Relaxed point defects in LiCuCdGeS4 (I-4)

Each is one defect in a periodic cell, named by the atoms that it adds and removes. Nearby atoms may have rearranged, and its site needn't be the most stable one. Unless it was free, the lattice is the bulk crystal's, which may come from another functional.

One S vacancy (Cd6Cu6Ge6Li6S23, charge +2), relaxed in r2SCAN:
47
Lattice="2.8036 -8.4109 -5.2597 2.8036 8.4109 -5.2597 8.4109 -2.8036 5.2597" pbc="T T T"
Cu 5.577 -2.863 -7.916
Cd 8.693 -0.416 -7.453
Cu 5.227 3.091 -7.531
S 4.295 -4.194 -6.557
S 6.754 -1.522 -6.46
S 4.388 1.336 -6.54
Ge 5.93 -5.255 -5.645
Ge 5.613 -0.005 -5.242
Li 8.431 -2.845 -5.114
S 12.578 -4.46 -3.971
S 4.179 -1.18 -3.997
S 9.844 -1.172 -3.995
S 7.076 1.162 -4.038
S 4.205 4.408 -4.015
S 6.949 -4.467 -3.903
Cd 5.739 2.833 -2.751
Cu 8.455 -5.656 -2.66
Cu 2.759 0.015 -2.68
Cd 11.166 -2.843 -2.638
Cd 5.54 -2.742 -2.595
Cu 8.44 -0.006 -2.619
S 3.981 1.438 -1.372
S 9.564 -4.236 -1.283
S 7.208 -1.391 -1.291
S 9.633 1.412 -1.293
S 9.646 -9.808 -1.237
S 7.252 -7.001 -1.238
S 4.017 -4.201 -1.204
S 1.621 -1.33 -1.229
S 7.19 4.24 -1.235
Li 5.615 0.031 -0.075
Li 11.007 5.386 -0.131
Ge 8.477 -8.393 0.044
Li 5.647 -5.609 0.019
Li 11.19 -5.506 0.001
Ge 2.801 -2.768 0.017
Ge 8.37 -2.821 -0.026
Li 11.209 -0.007 -0.045
Ge 8.4 2.776 -0.032
S 4.251 -1.559 1.219
S 9.818 -1.615 1.183
S 6.973 1.573 1.199
S 9.911 -7.169 1.252
S 6.987 -3.992 1.282
Cd 8.359 -0.079 2.5
Cd 8.446 -5.571 2.625
Cu 5.596 -2.768 2.651

One S vacancy (Cd6Cu6Ge6Li6S23, charge -2), relaxed in r2SCAN:
47
Lattice="2.8036 -8.4109 -5.2597 2.8036 8.4109 -5.2597 8.4109 -2.8036 5.2597" pbc="T T T"
Li 5.634 0.02 -10.461
Cu 5.647 -2.742 -7.889
Cu 5.628 2.659 -7.674
S 4.413 -4.121 -6.586
S 6.86 -1.36 -6.558
S 4.306 1.338 -6.372
Li 2.844 -2.89 -5.276
Li 8.406 -2.814 -5.336
Ge 5.436 -5.849 -5.246
Ge 5.607 -0.116 -5.234
Li 2.779 2.825 -5.179
S 7.036 -4.451 -4.125
S 12.631 -4.388 -4.046
S 4.207 -1.309 -3.966
S 9.85 -1.242 -4.012
S 7.038 1.138 -4.024
S 4.221 4.437 -4.015
Cd 4.801 -7.497 -2.721
Cu 8.337 -5.621 -2.657
Cd 5.69 -2.948 -2.676
Cd 5.638 2.8 -2.687
Cd 11.212 -2.854 -2.607
Cu 8.436 -0.051 -2.632
Cu 2.866 -0.007 -2.624
S 4.16 1.355 -1.354
S 9.713 -9.826 -1.265
S 7.214 -7.097 -1.316
S 9.65 1.389 -1.291
S 7.267 4.23 -1.341
S 9.609 -4.274 -1.234
S 4.016 -4.206 -1.209
S 1.617 -1.353 -1.224
S 7.206 -1.433 -1.249
Li 5.65 -5.688 -0.063
Ge 8.42 2.815 -0.054
Ge 8.458 -8.421 -0.025
Ge 8.423 -2.831 0.009
Li 5.542 -0.039 0.029
Ge 2.88 -2.715 0.08
S 7.007 1.623 1.206
S 9.953 -7.348 1.335
S 7.014 -4.028 1.281
S 9.814 -1.63 1.289
S 4.059 -1.421 1.424
Cu 5.6 -2.676 2.55
Cd 8.529 -5.636 2.608
Cd 8.455 0.092 2.622

One S vacancy (Cd6Cu6Ge6Li6S23, charge -1, atomic moments summing to 0.6 μB), relaxed in r2SCAN:
47
Lattice="2.8036 -8.4109 -5.2597 2.8036 8.4109 -5.2597 8.4109 -2.8036 5.2597" pbc="T T T"
Cu 5.662 -2.8 -7.835
Cu 5.333 2.977 -7.585
S 6.861 -1.306 -6.606
S 4.456 -4.183 -6.511
S 4.339 1.348 -6.472
Li 8.412 -2.781 -5.367
Li 2.884 -2.83 -5.31
Ge 5.637 -0.045 -5.255
Li 2.788 2.79 -5.211
Ge 5.484 -5.818 -5.074
S 7.082 -4.408 -4.085
S 12.616 -4.451 -3.996
S 4.226 -1.241 -3.999
S 9.818 -1.219 -4.015
S 7.026 1.202 -4.011
S 4.214 4.406 -4.003
Cd 5.184 -7.88 -2.966
Cu 8.382 -5.601 -2.651
Cd 5.7 -2.869 -2.703
Cd 11.182 -2.855 -2.649
Cu 2.867 0.003 -2.613
Cu 8.412 -0.019 -2.638
Cd 5.581 2.779 -2.598
S 9.689 -9.822 -1.252
S 7.209 -7.067 -1.328
S 9.646 1.378 -1.279
S 7.254 4.202 -1.306
S 4.051 -4.194 -1.233
S 9.62 -4.249 -1.228
S 1.63 -1.389 -1.243
S 7.213 -1.411 -1.248
S 4.07 1.353 -1.24
Ge 8.417 -8.423 -0.035
Li 5.664 -5.665 -0.035
Ge 8.428 -2.813 0.01
Li 5.573 -0.054 0.018
Ge 8.407 2.775 -0.026
Li 11.132 5.468 -0.04
Ge 2.848 -2.768 0.061
S 9.903 -7.242 1.242
S 7 1.581 1.23
S 7.005 -4.01 1.269
S 9.824 -1.625 1.296
S 4.103 -1.507 1.378
Cd 8.468 -5.62 2.607
Cu 5.606 -2.725 2.604
Cd 8.478 0.078 2.654

One S vacancy (Cd6Cu6Ge6Li6S23, charge +1, atomic moments summing to 0.7 μB), relaxed in r2SCAN:
47
Lattice="2.8036 -8.4109 -5.2597 2.8036 8.4109 -5.2597 8.4109 -2.8036 5.2597" pbc="T T T"
Cu 5.541 -3.047 -7.828
Cd 8.685 -0.425 -7.475
Cu 5.205 3.089 -7.535
S 6.734 -1.516 -6.488
S 4.372 1.329 -6.547
S 4.135 -4.23 -6.407
Ge 6.267 -4.833 -6.024
Ge 5.616 -0.008 -5.253
Ge 5.58 5.626 -5.258
Ge 11.261 -0.01 -5.221
Li 8.397 -2.915 -5.065
S 7.127 1.156 -4.104
S 12.625 -4.516 -3.974
S 9.841 -1.22 -3.991
S 4.186 -1.149 -3.987
S 4.225 4.363 -4.021
S 6.904 -4.479 -3.873
Cu 8.46 -5.634 -2.68
Cd 11.192 -2.904 -2.653
Cd 5.577 -2.756 -2.656
Cu 2.763 0.057 -2.658
Cd 5.724 2.69 -2.725
Cu 8.43 -0.036 -2.632
Cu 8.368 5.615 -2.626
S 9.617 -9.835 -1.251
S 7.266 -7.023 -1.266
S 9.558 -4.225 -1.263
S 7.173 -1.364 -1.271
S 1.607 -1.342 -1.252
S 3.968 1.441 -1.334
S 9.628 1.39 -1.302
S 7.192 4.194 -1.253
S 4.002 -4.181 -1.24
Li 5.648 -5.589 -0.06
Li 5.556 0.082 -0.086
Li 11.011 5.389 -0.133
Li 11.173 -5.472 0.04
Ge 8.36 -2.793 -0.03
Li 11.199 -0.022 -0.036
Ge 8.401 2.757 -0.03
S 4.236 -1.577 1.2
S 9.798 -1.608 1.203
S 6.971 1.566 1.198
S 9.871 -7.179 1.253
S 6.972 -3.997 1.254
Cd 8.417 -5.573 2.616
Cd 8.382 -0.042 2.551

One S vacancy (Cd12Cu12Ge12Li12S47), relaxed in r2SCAN:
95
Lattice="-8.4109 -8.4109 -5.2597 8.4109 -8.4109 -5.2597 5.6073 -5.6073 10.5194" pbc="T T T"
Cu -0.382 -13.751 -7.583
S 1.263 -17.997 -6.744
S -1.296 -15.43 -6.499
S 1.231 -12.629 -6.513
Ge 0.036 -16.79 -5.305
Ge 5.592 -11.254 -5.263
Ge 0.011 -11.212 -5.253
Li -2.779 -8.456 -5.252
Li 2.814 -8.434 -5.271
Li 2.83 -14.054 -5.248
Ge -5.619 -11.195 -5.236
S 4.173 -18.075 -4.018
S 1.411 -15.611 -3.992
S 4.194 -12.451 -3.99
S -1.424 -12.39 -4
S 6.976 -10.067 -3.958
S 1.422 -10.026 -3.991
S -4.282 -9.95 -3.955
S -1.385 -6.818 -4.003
S 4.185 -6.803 -3.983
Cd -5.745 -7.974 -3.028
Cu 2.825 -16.826 -2.644
Cd -0.022 -14.011 -2.626
Cd 5.648 -14.02 -2.618
Cu -2.846 -11.172 -2.648
Cu 2.803 -11.248 -2.624
Cu 8.491 -11.2 -2.586
Cd 5.548 -8.456 -2.63
Cd 0.001 -8.42 -2.623
Cu -2.776 -5.604 -2.623
Cu 2.798 -5.6 -2.597
S 1.618 -18.223 -1.262
S 4.03 -15.442 -1.265
S -4.001 -12.629 -1.289
S 1.604 -12.633 -1.251
S 7.248 -12.594 -1.259
S -1.613 -9.829 -1.257
S -4.024 -7.004 -1.301
S 3.98 -9.857 -1.233
S 1.599 -7.017 -1.238
S -1.568 -4.238 -1.226
S 4 -4.187 -1.245
Li -5.634 -11.138 -0.164
Li 5.704 -16.845 -0.048
Ge 2.818 -14.043 0
Ge 8.435 -14.018 -0.005
Li -0.007 -11.236 0.01
Li 5.618 -11.232 0
Ge -2.856 -8.43 -0.021
Ge 2.779 -8.442 0.027
Li 5.555 -5.596 0.045
Li -0.013 -5.671 0.06
S 4.241 -18.407 1.218
S 1.396 -15.246 1.244
S 9.868 -12.79 1.209
S 7.063 -9.625 1.203
S 7.029 -15.214 1.26
S -1.397 -12.841 1.263
S 4.221 -12.83 1.255
S 1.38 -9.648 1.295
S -1.419 -7.318 1.315
S 4.204 -7.247 1.273
S 1.394 -4.019 1.263
Cd 8.464 -16.873 2.546
Cd 2.814 -16.81 2.633
Cu 0.028 -14.018 2.635
Cu 5.628 -14.018 2.618
Cu 11.217 -14.015 2.622
Cd -2.756 -11.19 2.649
Cd 8.439 -11.228 2.618
Cu 5.657 -8.444 2.592
Cd 2.787 -5.641 2.636
Cd 2.797 -11.25 2.666
Cu -0.063 -8.566 2.743
S -1.217 -15.4 4.004
S 4.436 -15.416 3.991
S 10.018 -15.44 3.981
S 1.269 -12.698 4.016
S 6.84 -12.636 3.994
S 12.423 -12.624 4.001
S 4.449 -9.827 3.968
S 1.171 -7.056 3.988
S 6.807 -7.033 3.994
S -1.149 -10.018 4.185
Li 2.799 -8.456 5.219
Li 8.411 -8.423 5.247
Ge 5.627 -11.229 5.252
Ge 11.206 -11.232 5.264
Ge 5.601 -5.619 5.255
Ge -0.005 -11.547 5.531
S 1.461 -10.065 6.489
S 7.033 -10.023 6.517
S 4.188 -6.829 6.508
Cd 5.606 -8.437 7.877
Li 5.386 -5.835 10.373

One S vacancy (Cd6Cu6Ge6Li6S23, charge +2), loosely relaxed in HSE06:
47
Lattice="2.8036 -8.4109 -5.2597 2.8036 8.4109 -5.2597 8.4109 -2.8036 5.2597" pbc="T T T"
Cu 5.581 -2.875 -7.922
Cd 8.683 -0.411 -7.462
Cu 5.23 3.086 -7.529
S 4.289 -4.209 -6.528
S 4.382 1.311 -6.524
S 6.752 -1.512 -6.443
Ge 5.948 -5.232 -5.662
Ge 5.617 -0.005 -5.235
Ge 5.591 5.645 -5.221
Li 8.437 -2.839 -5.124
S 7.065 1.175 -4.05
S 12.563 -4.461 -3.981
S 4.187 -1.183 -4.015
S 9.859 -1.181 -4.017
S 4.218 4.378 -4.026
S 6.933 -4.449 -3.926
Cd 5.747 2.837 -2.754
Cu 8.458 -5.656 -2.667
Cu 2.76 0.022 -2.672
Cd 11.166 -2.846 -2.643
Cd 5.534 -2.731 -2.594
Cu 8.439 -0.015 -2.623
S 9.566 -4.22 -1.271
S 7.203 -1.411 -1.274
S 9.632 1.426 -1.28
S 4 1.456 -1.343
S 9.654 -9.801 -1.216
S 7.248 -7.018 -1.22
S 4.016 -4.171 -1.182
S 1.612 -1.356 -1.219
S 7.179 4.221 -1.227
Li 5.63 0.027 -0.067
Li 11.205 -0.011 -0.056
Li 10.997 5.364 -0.135
Ge 8.483 -8.393 0.049
Li 5.644 -5.605 0.013
Li 11.179 -5.5 0.005
Ge 8.379 -2.816 -0.02
Ge 8.402 2.786 -0.038
S 9.887 -7.149 1.249
S 9.81 -1.6 1.173
S 4.242 -1.545 1.208
S 6.997 1.569 1.179
S 7.006 -4.002 1.256
Cd 8.353 -0.081 2.5
Cd 8.433 -5.566 2.627
Cu 5.602 -2.775 2.645

One S vacancy (Cd6Cu6Ge6Li6S23, charge +1, atomic moments summing to 0.7 μB), relaxed in HSE06:
47
Lattice="2.8036 -8.4109 -5.2597 2.8036 8.4109 -5.2597 8.4109 -2.8036 5.2597" pbc="T T T"
Cu 5.541 -3.057 -7.83
Cd 8.672 -0.41 -7.488
Cu 5.209 3.085 -7.542
S 6.735 -1.506 -6.475
S 4.366 1.31 -6.536
S 4.141 -4.244 -6.383
Ge 6.254 -4.838 -6.011
Ge 5.616 -0.005 -5.257
Ge 11.265 -0.015 -5.219
Ge 5.572 5.626 -5.244
Li 8.397 -2.915 -5.073
S 7.109 1.167 -4.12
S 12.603 -4.516 -3.984
S 9.854 -1.228 -4.014
S 4.196 -1.15 -4.003
S 4.242 4.337 -4.025
S 6.897 -4.468 -3.893
Cu 8.466 -5.638 -2.688
Cd 11.189 -2.902 -2.658
Cd 5.576 -2.749 -2.658
Cu 2.766 0.074 -2.651
Cd 5.728 2.693 -2.724
Cu 8.425 -0.046 -2.636
Cu 8.378 5.614 -2.625
S 9.566 -4.215 -1.252
S 7.165 -1.383 -1.252
S 9.63 1.398 -1.288
S 3.991 1.464 -1.311
S 9.633 -9.825 -1.228
S 7.26 -7.039 -1.242
S 4.005 -4.157 -1.225
S 1.6 -1.36 -1.239
S 7.172 4.179 -1.248
Li 5.646 -5.584 -0.06
Li 5.564 0.082 -0.078
Li 11.003 5.37 -0.133
Li 11.174 -5.473 0.036
Ge 8.365 -2.794 -0.031
Li 11.199 -0.026 -0.042
Ge 8.403 2.768 -0.045
S 9.846 -7.163 1.241
S 6.992 -4.003 1.235
S 4.221 -1.565 1.193
S 9.783 -1.594 1.189
S 7.001 1.56 1.177
Cd 8.406 -5.569 2.621
Cd 8.384 -0.039 2.557

One S vacancy (Cd6Cu6Ge6Li6S23), relaxed in HSE06:
47
Lattice="2.8036 -8.4109 -5.2597 2.8036 8.4109 -5.2597 8.4109 -2.8036 5.2597" pbc="T T T"
Cu 5.648 -2.911 -7.722
Cu 5.188 3.102 -7.586
S 6.846 -1.157 -6.746
S 4.302 1.38 -6.498
S 4.516 -4.405 -6.312
Li 8.364 -2.741 -5.448
Li 2.927 -2.841 -5.308
Ge 5.64 0.041 -5.309
Ge 11.164 0 -5.299
Ge 5.6 5.638 -5.215
Ge 5.661 -5.91 -4.963
S 7.106 -4.383 -4.076
S 4.292 -1.22 -4.067
S 9.788 -1.222 -4.062
S 7.019 1.244 -4.048
S 4.221 4.387 -3.996
S 12.584 -4.523 -3.917
Cd 5.484 -7.978 -3.006
Cd 5.689 -2.843 -2.696
Cd 11.162 -2.832 -2.68
Cu 8.406 0.002 -2.654
Cu 8.444 -5.565 -2.635
Cu 2.882 -0.007 -2.635
Cd 5.602 2.782 -2.594
S 7.188 -6.996 -1.299
S 7.234 -1.434 -1.257
S 9.635 1.396 -1.255
S 9.638 -9.786 -1.233
S 4.009 -4.151 -1.249
S 9.665 -4.216 -1.195
S 1.596 -1.386 -1.235
S 4.109 1.337 -1.219
S 7.244 4.175 -1.247
Li 10.948 5.324 -0.14
Li 5.626 -5.592 -0.016
Ge 8.442 -2.806 0.01
Li 5.649 -0.072 -0.004
Li 11.18 -0.004 0.048
Ge 8.395 2.746 0.016
S 9.796 -7.178 1.178
S 7.007 -3.99 1.244
S 9.82 -1.615 1.284
S 4.125 -1.527 1.308
S 7.029 1.534 1.275
Cd 8.407 -5.593 2.611
Cu 5.601 -2.757 2.628
Cd 8.506 0.035 2.696

One S vacancy (Cd6Cu6Ge6Li6S23, charge -1, atomic moments summing to 0.6 μB), relaxed in HSE06:
47
Lattice="2.8036 -8.4109 -5.2597 2.8036 8.4109 -5.2597 8.4109 -2.8036 5.2597" pbc="T T T"
Cu 5.65 -2.811 -7.84
Cu 5.357 2.954 -7.602
S 6.861 -1.298 -6.59
S 4.444 -4.208 -6.487
S 4.334 1.33 -6.458
Li 8.412 -2.782 -5.369
Li 2.883 -2.834 -5.306
Ge 5.636 -0.044 -5.257
Li 2.789 2.791 -5.217
Ge 5.497 -5.804 -5.071
S 7.072 -4.388 -4.09
S 12.601 -4.439 -4.016
S 4.241 -1.245 -4.011
S 9.839 -1.229 -4.037
S 7.008 1.207 -4.026
S 4.231 4.395 -4.023
Cd 5.189 -7.901 -2.957
Cd 5.697 -2.863 -2.693
Cd 11.187 -2.854 -2.651
Cu 8.39 -5.587 -2.643
Cu 2.86 0.016 -2.616
Cu 8.414 -0.026 -2.644
Cd 5.582 2.776 -2.6
S 7.212 -7.08 -1.312
S 9.649 1.394 -1.266
S 7.249 4.185 -1.291
S 9.69 -9.804 -1.233
S 4.056 -4.181 -1.217
S 9.634 -4.225 -1.207
S 1.619 -1.404 -1.231
S 7.21 -1.424 -1.228
S 4.075 1.371 -1.226
Ge 8.418 -8.42 -0.032
Li 5.663 -5.67 -0.037
Ge 8.423 -2.814 0.014
Li 5.569 -0.05 0.018
Ge 8.41 2.777 -0.025
Li 11.134 5.471 -0.039
Ge 2.848 -2.77 0.054
S 9.875 -7.237 1.232
S 7.017 1.578 1.216
S 7.018 -4.022 1.254
S 9.801 -1.61 1.274
S 4.085 -1.499 1.358
Cd 8.461 -5.616 2.609
Cu 5.605 -2.725 2.602
Cd 8.47 0.081 2.655

One S vacancy (Cd6Cu6Ge6Li6S23, charge -2), relaxed in HSE06:
47
Lattice="2.8036 -8.4109 -5.2597 2.8036 8.4109 -5.2597 8.4109 -2.8036 5.2597" pbc="T T T"
Li 5.635 0.025 -10.457
Cu 5.647 -2.744 -7.897
Cu 5.626 2.647 -7.69
S 4.412 -4.137 -6.578
S 6.853 -1.352 -6.528
S 4.303 1.311 -6.352
Li 2.851 -2.894 -5.283
Li 8.397 -2.822 -5.335
Ge 5.439 -5.844 -5.243
Ge 5.61 -0.117 -5.216
Li 2.786 2.823 -5.182
S 7.026 -4.447 -4.129
S 12.616 -4.373 -4.063
S 4.213 -1.319 -3.978
S 9.861 -1.259 -4.031
S 7.037 1.149 -4.046
S 4.243 4.435 -4.037
Cd 4.813 -7.524 -2.716
Cd 5.687 -2.949 -2.684
Cd 5.644 2.801 -2.696
Cu 8.353 -5.61 -2.649
Cd 11.215 -2.851 -2.608
Cu 8.434 -0.059 -2.634
Cu 2.863 0.007 -2.627
S 7.235 -7.114 -1.288
S 4.165 1.375 -1.341
S 9.65 1.404 -1.268
S 7.262 4.215 -1.325
S 9.714 -9.803 -1.235
S 4.015 -4.184 -1.202
S 9.625 -4.246 -1.211
S 7.197 -1.457 -1.235
S 1.606 -1.36 -1.211
Li 5.652 -5.689 -0.08
Ge 8.456 -8.421 -0.002
Ge 8.417 -2.831 0.012
Li 5.533 -0.044 0.018
Ge 8.42 2.817 -0.047
Ge 2.878 -2.71 0.069
S 7.016 1.61 1.179
S 9.924 -7.322 1.322
S 7.028 -4.044 1.264
S 9.792 -1.616 1.267
S 4.039 -1.419 1.402
Cu 5.605 -2.671 2.549
Cd 8.517 -5.631 2.619
Cd 8.448 0.096 2.622
